Relaxed structures from a DFT study of Zn on Ga's site at the Ga core of the 90° Shockley partial in GaAs (F-43m)

They can include metastable forms and reference structures, such as a clean host or a free molecule. Learned potentials proposed many of the starting structures, and made any amorphous part.

The defect in the dipole's cell (As288Ga287Zn, charge +1), relaxed in r2SCAN:
576
Lattice="19.6274 -19.6999 0.0151 21.968 19.6999 -0.0305 0 0 16.0337" pbc="T T T"
As 20.435 -16.826 0.016
Ga 22.724 -15.994 0.019
As 15.678 -13.533 0.012
As 22.621 -13.539 0.011
Ga 18 -12.712 0.013
As 10.98 -10.255 0.023
As 17.969 -10.253 0.007
Ga 20.287 -9.436 0.005
As 20.324 -6.977 0
Ga 22.64 -6.152 -0.002
Ga 29.503 -6.197 0.015
Ga 8.612 -6.109 0.019
As 29.561 -3.741 0.008
As 8.542 -3.641 0.023
Ga 3.819 -2.866 0.021
Ga 1.116 0.417 0.029
Zn 14.387 0.652 0.006
As 35.444 2.825 0.004
As 7.626 2.889 -0.006
Ga 23.464 3.71 -0.012
Ga 37.756 3.709 -0.009
As 30.599 6.105 0.03
As 16.696 6.176 -0.006
As 23.578 6.165 -0.006
Ga 18.994 6.985 -0.01
Ga 25.909 6.979 0
Ga 32.937 6.955 0.001
As 12.133 9.416 -0.015
As 19.019 9.433 -0.002
As 25.949 9.442 -0.002
Ga 14.43 10.208 0.022
Ga 21.317 10.263 -0.009
Ga 28.276 10.266 0.011
As 21.282 12.719 -0.01
As 28.259 12.735 -0.003
Ga 16.689 13.464 -0.011
Ga 23.586 13.543 -0.011
As 23.481 16 -0.019
Ga 18.851 16.798 -0.019
As 3.466 -0.415 0.094
Ga 8.017 0.428 0.088
Ga 30.583 3.62 0.084
As 14.404 12.645 0.065
Ga 31.872 -3.015 0.213
As 32.43 -0.626 0.724
As 34.724 -0.617 1.742
Ga 11.09 0.671 1.766
As 12.241 -3.598 1.883
As 28.79 -0.474 1.944
Ga 24.322 0.428 1.925
As 16.983 -16.818 2.014
Ga 19.287 -15.986 2.019
As 19.169 -13.535 2.014
As 26.04 -13.499 1.994
Ga 14.47 -12.748 2.018
Ga 21.473 -12.715 2.013
As 14.465 -10.266 2.011
As 21.438 -10.261 2.006
As 28.302 -10.246 1.989
Ga 30.613 -9.502 1.998
Ga 9.813 -9.4 2.032
Ga 16.801 -9.439 2.013
Ga 23.738 -9.432 2.006
As 30.605 -7.077 2.004
As 16.842 -6.971 2.013
As 23.768 -6.98 2
As 9.825 -6.908 2.022
Ga 19.178 -6.156 2.005
Ga 26.071 -6.171 1.997
Ga 12.175 -6.081 1.955
As 5.037 -3.665 2.031
As 19.305 -3.695 2.006
As 26.165 -3.715 1.992
Ga 35.106 -3.036 2.007
Ga 21.642 -2.86 1.993
Ga 28.469 -2.93 2.009
Ga 14.669 -2.84 1.976
As 15.052 -0.416 2.017
As 21.966 -0.412 1.972
Ga 17.396 0.396 1.996
Ga 39.276 0.43 1.974
As 4.241 2.873 2.009
As 17.679 2.855 1.978
As 24.629 2.874 1.98
As 10.91 3.056 1.951
Ga 34.154 3.572 2.009
Ga 19.994 3.69 1.986
Ga 27.003 3.671 1.993
Ga 6.487 3.765 1.979
Ga 13.228 3.801 1.99
As 20.116 6.147 1.994
As 27.083 6.139 1.998
As 34.099 6.072 1.996
As 13.252 6.226 2
Ga 29.432 6.941 2.04
Ga 8.691 7.027 1.952
Ga 15.565 6.975 2.001
Ga 22.427 6.985 1.997
As 15.575 9.412 2.021
As 22.469 9.444 1.998
As 29.459 9.428 2.015
Ga 17.867 10.235 2.003
Ga 24.785 10.272 2
As 17.83 12.684 2.004
As 24.765 12.734 1.996
Ga 20.116 13.521 1.995
Ga 27.085 13.571 2.002
As 20.007 15.975 1.984
Ga 22.288 16.815 1.982
As 21.964 19.271 1.989
Ga 32.89 -6.301 2.112
Ga 7.36 -2.789 2.063
Ga 4.672 0.429 2.075
As 31.706 2.772 2.136
As 32.855 -3.872 2.237
As 7.08 -0.328 2.214
Ga 31.033 0.398 2.451
As 11.753 -0.418 3.822
Ga 11.148 -2.83 3.939
As 38.079 -0.431 3.917
Ga 27.643 0.407 3.897
Ga 35.694 0.414 3.88
As 20.44 -16.827 4.021
Ga 22.728 -15.994 4.029
As 15.675 -13.546 4.017
As 22.616 -13.545 4.018
Ga 17.998 -12.722 4.016
Ga 24.903 -12.717 4.015
As 10.979 -10.268 4.029
As 17.971 -10.264 4.011
As 24.862 -10.273 4.008
Ga 27.154 -9.47 3.999
Ga 13.304 -9.4 4.01
Ga 20.289 -9.444 4.009
As 20.328 -6.986 4.003
As 27.156 -7.039 4.002
As 13.325 -6.912 3.992
Ga 29.466 -6.331 4.008
Ga 22.64 -6.155 4.001
Ga 15.682 -6.123 4.016
Ga 8.666 -6.026 4.035
As 29.46 -3.917 3.997
As 36.238 -3.768 4.03
As 15.776 -3.657 4.02
As 22.76 -3.7 3.994
As 8.677 -3.515 4.044
Ga 3.79 -2.876 4.023
Ga 18.155 -2.855 4.003
Ga 25.073 -2.874 3.991
As 3.458 -0.421 4.023
As 18.477 -0.408 4.029
As 25.344 -0.421 3.963
Ga 1.134 0.42 3.998
Ga 14.065 0.439 4.046
Ga 20.841 0.42 3.994
As 28.144 2.83 4.02
As 14.284 2.889 3.98
As 21.136 2.87 3.987
As 35.415 2.856 3.996
As 7.554 3.007 4.017
Ga 16.592 3.691 3.991
Ga 23.473 3.702 3.985
Ga 37.754 3.697 3.98
Ga 9.808 3.869 4.012
As 16.676 6.142 4.006
As 23.587 6.163 3.994
As 9.829 6.281 3.964
Ga 32.938 6.939 4.01
Ga 12.133 7.028 4.005
Ga 18.979 6.963 3.999
Ga 25.919 6.985 3.998
As 19.009 9.414 4.003
As 12.127 9.452 4.007
As 25.964 9.455 4
Ga 14.438 10.196 4.034
Ga 21.307 10.251 4.002
Ga 28.295 10.293 4.011
As 21.273 12.707 3.999
As 28.3 12.778 4.003
Ga 16.689 13.482 4.016
Ga 23.575 13.533 3.996
As 23.461 15.987 3.989
Ga 18.853 16.817 3.98
Ga 30.566 3.61 4.131
As 30.593 6.096 4.073
As 14.422 12.624 4.076
Ga 31.669 -3.043 4.24
Ga 8.066 0.624 4.332
As 31.154 -0.638 4.768
Ga 10.273 0.62 5.438
As 28.85 -0.621 5.756
As 34.78 -0.48 5.929
Ga 39.254 0.418 5.931
As 10.934 2.943 5.937
As 16.958 -16.827 6.019
Ga 19.27 -16 6.023
As 19.159 -13.546 6.023
As 26.034 -13.497 6.036
Ga 14.508 -12.708 6.022
Ga 21.465 -12.725 6.023
As 21.43 -10.27 6.016
As 14.485 -10.241 6.01
As 28.3 -10.24 6.009
Ga 30.606 -9.477 6.029
Ga 9.814 -9.403 6.033
Ga 16.817 -9.432 6.013
Ga 23.729 -9.443 6.01
As 16.857 -6.973 6.003
As 23.755 -6.994 6.007
As 30.602 -7.049 6.035
As 9.825 -6.912 6.035
Ga 19.188 -6.156 6.004
Ga 26.057 -6.199 6.006
Ga 12.173 -6.072 6.017
As 26.127 -3.754 6.004
As 4.995 -3.704 6.022
As 19.316 -3.699 5.992
As 12.227 -3.582 6.024
Ga 28.425 -3.024 5.981
Ga 21.65 -2.864 5.996
Ga 35.081 -2.944 6.017
Ga 7.297 -2.817 6.034
Ga 14.64 -2.793 6.043
As 21.971 -0.416 5.988
Ga 17.323 0.418 6.049
Ga 24.294 0.439 5.981
As 4.221 2.876 6.027
As 17.692 2.863 6.002
As 24.61 2.883 5.997
Ga 13.223 3.739 5.99
Ga 20.011 3.688 5.994
Ga 26.969 3.698 5.995
Ga 34.234 3.688 6.039
Ga 6.477 3.764 6.044
As 20.118 6.147 6.002
As 34.153 6.15 6.013
As 13.252 6.179 5.992
As 27.071 6.159 6.01
Ga 8.69 7.029 5.987
Ga 15.556 6.964 6.015
Ga 22.43 6.976 6
Ga 29.416 6.969 6.048
As 15.573 9.404 6.035
As 22.466 9.434 6.004
As 29.453 9.446 6.024
Ga 17.869 10.222 6.009
Ga 24.781 10.255 6.004
As 17.84 12.668 6.008
As 24.749 12.714 6
Ga 20.118 13.529 6.001
Ga 27.064 13.541 6.002
As 20.008 15.987 5.99
Ga 22.291 16.825 5.992
As 21.983 19.285 5.97
Ga 32.899 -6.289 6.09
As 6.742 -0.405 6.119
Ga 4.463 0.415 6.071
As 32.868 -3.856 6.17
As 14.925 -0.338 6.177
As 31.906 2.823 6.151
Ga 32.552 0.442 6.459
As 10.173 -0.397 7.699
Ga 10.812 -2.789 7.93
As 25.505 -0.419 7.921
Ga 27.897 0.42 7.889
Ga 35.935 0.39 7.885
As 20.424 -16.828 8.034
Ga 22.711 -15.995 8.038
As 15.679 -13.536 8.03
As 22.616 -13.539 8.03
Ga 18.001 -12.718 8.029
Ga 24.895 -12.675 8.026
As 10.979 -10.257 8.041
As 17.971 -10.259 8.021
As 24.873 -10.232 8.019
Ga 13.314 -9.424 8.018
Ga 20.289 -9.438 8.02
Ga 27.172 -9.422 8.01
As 13.357 -6.951 7.997
As 20.327 -6.98 8.013
As 27.197 -6.978 8.015
Ga 22.642 -6.153 8.012
Ga 29.503 -6.194 8.031
Ga 8.592 -6.125 8.04
Ga 15.706 -6.149 8.008
As 36.23 -3.794 8.004
As 8.501 -3.666 8.044
As 15.835 -3.692 7.996
As 22.765 -3.692 8.003
As 29.561 -3.738 8.025
Ga 3.808 -2.868 8.04
Ga 18.195 -2.872 8.001
Ga 25.083 -2.86 8.001
As 18.541 -0.428 7.987
As 38.233 -0.436 7.972
Ga 1.105 0.414 8.048
Ga 20.859 0.423 7.98
As 35.444 2.824 8.022
As 7.622 2.882 8.014
As 21.14 2.871 8.002
As 28.18 2.859 7.977
As 14.36 3.005 8.006
Ga 23.47 3.71 8.002
Ga 37.757 3.707 8.008
Ga 9.86 3.787 7.953
Ga 16.644 3.755 8.007
As 30.598 6.104 8.047
As 9.833 6.218 7.971
As 16.71 6.188 8.017
As 23.579 6.164 8.009
Ga 12.132 6.992 7.995
Ga 19.005 6.993 8.009
Ga 25.908 6.976 8.016
Ga 32.936 6.954 8.018
As 12.13 9.419 8.002
As 19.022 9.439 8.016
As 25.944 9.437 8.014
Ga 14.429 10.209 8.04
Ga 21.32 10.265 8.009
Ga 28.27 10.257 8.029
As 21.28 12.72 8.007
As 28.244 12.722 8.014
Ga 16.689 13.465 8.006
Ga 23.583 13.542 8.006
As 23.473 15.997 7.999
Ga 18.852 16.799 7.998
As 3.448 -0.418 8.113
Ga 7.886 0.402 8.109
Ga 30.583 3.619 8.1
As 14.404 12.647 8.082
Ga 31.873 -3.014 8.23
Ga 13.879 0.623 8.256
As 32.431 -0.625 8.741
Ga 11.649 0.621 9.333
As 34.725 -0.617 9.759
As 12.246 -3.57 9.877
Ga 24.338 0.429 9.933
As 10.971 2.941 9.925
As 16.981 -16.819 10.034
Ga 19.285 -15.987 10.04
As 19.168 -13.536 10.033
As 26.039 -13.505 10.012
Ga 14.47 -12.75 10.035
Ga 21.471 -12.715 10.032
As 14.466 -10.268 10.028
As 21.437 -10.26 10.024
As 28.299 -10.245 10.005
Ga 30.609 -9.497 10.013
Ga 9.816 -9.394 10.048
Ga 16.803 -9.447 10.025
Ga 23.736 -9.429 10.024
As 30.603 -7.073 10.021
As 16.848 -6.982 10.019
As 23.766 -6.978 10.018
As 9.831 -6.901 10.036
Ga 19.182 -6.161 10.017
Ga 26.069 -6.166 10.016
Ga 12.18 -6.056 9.965
As 5.025 -3.672 10.05
As 19.315 -3.701 10.013
As 26.163 -3.711 10.01
Ga 35.107 -3.035 10.024
Ga 21.65 -2.86 10.005
Ga 28.468 -2.929 10.026
Ga 14.692 -2.816 9.978
As 28.786 -0.472 9.96
As 15.226 -0.404 10.008
As 21.991 -0.413 9.972
Ga 17.515 0.412 10.015
Ga 39.28 0.43 9.997
As 4.231 2.87 10.025
As 17.72 2.869 10.008
As 24.634 2.876 9.997
Ga 34.153 3.572 10.026
Ga 20.023 3.7 10.01
Ga 27.006 3.673 10.01
Ga 6.481 3.755 9.988
Ga 13.212 3.833 9.981
As 27.085 6.141 10.015
As 34.099 6.072 10.013
As 13.27 6.248 10.013
As 20.127 6.155 10.013
Ga 8.69 7.027 9.964
Ga 15.576 6.99 10.021
Ga 22.435 6.989 10.015
As 15.582 9.424 10.038
As 22.471 9.447 10.015
As 29.461 9.431 10.032
Ga 17.872 10.243 10.021
Ga 24.786 10.271 10.017
As 17.833 12.69 10.022
As 24.761 12.732 10.014
Ga 20.118 13.525 10.013
Ga 27.079 13.566 10.022
As 20.008 15.978 10.003
Ga 22.289 16.817 10.003
As 21.971 19.274 10.019
Ga 32.89 -6.3 10.129
Ga 7.344 -2.799 10.091
Ga 4.643 0.424 10.103
Ga 29.434 6.943 10.057
As 31.704 2.773 10.153
As 32.854 -3.87 10.255
As 7.026 -0.345 10.252
Ga 31.031 0.398 10.468
As 11.788 -0.358 11.656
Ga 11.197 -2.748 11.937
As 38.078 -0.43 11.936
Ga 27.642 0.408 11.917
Ga 35.694 0.415 11.898
Ga 9.842 3.831 11.934
As 20.441 -16.826 12.043
Ga 22.729 -15.995 12.047
As 15.675 -13.545 12.035
As 22.616 -13.545 12.037
Ga 17.997 -12.721 12.034
Ga 24.903 -12.718 12.029
As 10.98 -10.264 12.045
As 17.97 -10.263 12.029
As 24.861 -10.273 12.025
Ga 27.154 -9.47 12.014
Ga 13.304 -9.393 12.023
Ga 20.288 -9.442 12.027
As 20.326 -6.984 12.022
As 27.155 -7.038 12.019
As 13.328 -6.904 12.001
Ga 29.465 -6.33 12.026
Ga 22.638 -6.152 12.02
Ga 15.69 -6.135 12.016
Ga 8.677 -6.008 12.046
As 29.458 -3.916 12.014
As 36.238 -3.767 12.048
As 15.799 -3.677 12.009
As 22.759 -3.696 12.012
Ga 3.794 -2.877 12.046
Ga 18.176 -2.863 12.014
Ga 25.072 -2.87 12.01
As 18.579 -0.423 12.03
As 25.342 -0.417 11.984
Ga 1.144 0.421 12.033
Ga 14.096 0.404 11.986
Ga 20.908 0.421 12.007
As 28.144 2.831 12.038
As 14.293 2.876 11.958
As 21.152 2.874 12.013
As 35.414 2.857 12.014
As 7.573 2.996 12.015
Ga 16.589 3.688 12.007
Ga 23.483 3.707 12.007
Ga 37.753 3.698 11.999
As 16.683 6.141 12.021
As 23.594 6.167 12.013
As 9.839 6.255 11.956
Ga 32.938 6.942 12.027
Ga 12.13 7.037 12.006
Ga 18.982 6.965 12.016
Ga 25.924 6.99 12.016
As 19.012 9.416 12.02
As 12.125 9.459 12.019
As 25.969 9.46 12.017
Ga 14.438 10.2 12.049
Ga 21.31 10.253 12.02
Ga 28.3 10.3 12.028
As 21.275 12.709 12.017
As 28.309 12.785 12.018
Ga 16.689 13.483 12.034
Ga 23.576 13.534 12.015
As 23.464 15.989 12.009
Ga 18.853 16.818 11.999
As 8.709 -3.498 12.05
As 3.472 -0.42 12.072
Ga 30.566 3.612 12.149
As 30.593 6.098 12.09
As 14.422 12.627 12.092
Ga 31.668 -3.042 12.258
Ga 8.074 0.609 12.328
As 31.151 -0.638 12.786
Ga 10.348 0.676 13.306
As 28.848 -0.621 13.775
As 34.777 -0.481 13.945
As 10.938 2.978 13.919
Ga 13.226 3.752 13.947
As 16.96 -16.826 14.037
Ga 19.273 -15.998 14.043
As 19.159 -13.543 14.042
As 26.042 -13.499 14.047
Ga 14.507 -12.705 14.038
Ga 21.465 -12.723 14.041
As 21.429 -10.268 14.034
As 14.484 -10.237 14.025
As 28.304 -10.248 14.018
Ga 30.608 -9.478 14.044
Ga 9.818 -9.397 14.049
Ga 16.816 -9.428 14.031
Ga 23.729 -9.442 14.027
As 16.854 -6.968 14.02
As 23.753 -6.992 14.026
As 9.834 -6.903 14.047
Ga 19.187 -6.154 14.024
Ga 26.056 -6.198 14.025
Ga 12.18 -6.055 14.025
As 26.124 -3.753 14.023
As 5.016 -3.696 14.04
As 19.317 -3.698 14.017
As 12.248 -3.563 14.024
Ga 28.424 -3.025 13.999
Ga 21.652 -2.861 14.018
Ga 35.079 -2.944 14.034
Ga 7.33 -2.824 14.039
Ga 14.677 -2.831 14.034
As 15.056 -0.41 14.034
As 21.98 -0.414 14.028
Ga 17.403 0.397 14.009
Ga 24.3 0.441 14.011
Ga 39.253 0.419 13.951
As 4.239 2.877 14.041
As 17.685 2.855 14.019
As 24.614 2.885 14.02
Ga 20.002 3.688 14.014
Ga 26.971 3.701 14.016
Ga 6.495 3.764 14.037
As 20.119 6.146 14.02
As 13.253 6.19 13.99
As 27.074 6.162 14.029
As 34.153 6.151 14.029
Ga 8.7 7.018 13.978
Ga 15.556 6.968 14.023
Ga 22.432 6.978 14.017
As 15.575 9.407 14.05
As 22.469 9.436 14.021
As 29.456 9.451 14.04
Ga 17.87 10.224 14.024
Ga 24.785 10.26 14.021
As 17.841 12.669 14.025
As 24.757 12.72 14.018
Ga 20.119 13.53 14.018
Ga 27.074 13.548 14.017
As 20.009 15.988 14.008
Ga 22.292 16.825 14.011
As 21.981 19.284 13.993
As 30.602 -7.05 14.053
Ga 32.898 -6.289 14.107
Ga 4.518 0.421 14.108
Ga 34.233 3.689 14.056
Ga 29.418 6.973 14.066
As 32.867 -3.856 14.187
As 6.823 -0.405 14.166
As 31.906 2.824 14.168
Ga 32.55 0.443 14.475
As 10.443 -0.331 15.713
As 25.503 -0.419 15.95
Ga 27.897 0.42 15.911
Ga 35.931 0.39 15.9
Ga 9.843 3.811 15.925
Ga 24.9 -12.675 16.037
As 24.876 -10.233 16.033
Ga 13.313 -9.421 16.033
Ga 27.177 -9.429 16.022
As 27.199 -6.984 16.03
As 13.354 -6.946 16.01
Ga 15.705 -6.147 16.03
As 36.229 -3.795 16.021
As 15.832 -3.689 16.024
As 22.763 -3.692 16.026
Ga 18.191 -2.868 16.024
Ga 25.082 -2.861 16.022
Ga 10.872 -2.781 15.967
As 18.513 -0.422 16.022
As 38.227 -0.438 15.986
Ga 20.84 0.421 16.014
As 21.131 2.869 16.02
As 28.181 2.858 15.996
As 14.275 3.009 15.999
Ga 16.587 3.739 16.014
As 9.836 6.234 15.983
Ga 12.14 6.988 16.002
